Relaxed point defects in Ba3La2O6 (P-3m1)

Each is one defect in a periodic cell, named by the atoms that it adds and removes. Nearby atoms may have rearranged, and its site needn't be the most stable one. Unless it was free, the lattice is the bulk crystal's, which may come from another functional.

One O vacancy (Ba21La14O41, net moment 1.1 μB), relaxed in r2SCAN:
76
Lattice="-7.849 -6.7974 0 9.8112 -3.3987 0 -17.6602 -3.3987 15.7563" pbc="T T T"
Ba -3.957 -6.798 -0.001
Ba -1.962 -3.399 0.008
Ba 1.979 -3.426 -0.001
Ba 5.902 -3.37 -0.001
O -5.896 -7.91 1.616
O -1.94 -7.932 1.616
O -3.943 -4.534 1.605
O 0.012 -4.546 1.605
O 3.912 -4.55 1.616
O -1.955 -1.115 1.605
Ba -3.924 -9.063 3.17
Ba -1.93 -5.665 3.179
Ba -3.942 -2.294 3.179
Ba -0.016 -2.237 3.179
Ba -0.095 -9.121 3.269
Ba -5.79 -5.718 3.269
Ba 1.96 -5.554 3.269
O -5.886 -10.199 4.763
O -11.772 -6.796 4.763
O -7.846 -6.787 4.76
O -3.927 -6.797 4.763
O 0.007 -6.805 4.76
O -5.897 -3.401 4.76
O -1.962 -3.399 4.802
La -13.733 -7.93 6.328
La -9.81 -7.944 6.328
La -5.888 -7.933 6.328
La -1.964 -7.928 6.328
La -7.849 -4.532 6.303
La -3.913 -4.524 6.328
La -0.013 -4.526 6.328
O -11.779 -9.061 6.992
O -7.844 -9.06 6.992
O -3.924 -9.063 6.985
O -9.814 -5.67 6.974
O -5.881 -5.664 6.974
O -1.962 -5.671 6.992
O -7.852 -2.261 6.974
O -7.852 -11.326 8.77
O -13.74 -7.93 8.77
O -9.813 -7.934 8.77
O -5.884 -7.927 8.77
O -11.772 -4.535 8.77
O -7.849 -4.532 8.758
O -3.92 -4.531 8.77
La -15.703 -9.068 9.437
La -11.779 -9.064 9.449
La -7.847 -9.058 9.449
La -13.736 -5.665 9.442
La -9.805 -5.666 9.437
La -5.888 -5.658 9.437
La -1.959 -5.668 9.449
O -13.728 -10.201 10.972
O -9.811 -10.196 10.987
O -15.699 -6.792 10.977
O -11.777 -6.801 10.977
O -7.857 -6.801 10.972
O -3.919 -6.799 10.977
O -9.811 -3.39 10.972
Ba -11.766 -11.342 12.549
Ba -17.653 -7.917 12.549
Ba -9.826 -7.93 12.549
Ba -15.698 -11.329 12.573
Ba -13.743 -7.921 12.551
Ba -15.686 -4.53 12.551
Ba -11.778 -4.543 12.551
O -13.736 -5.665 14.147
O -13.741 -12.457 14.169
O -19.6 -9.067 14.168
O -15.699 -9.07 14.169
O -11.788 -9.08 14.168
O -9.805 -5.662 14.169
O -17.668 -5.643 14.168
Ba -17.752 -10.143 15.675
Ba -13.644 -10.144 15.675
Ba -17.661 -3.505 15.675
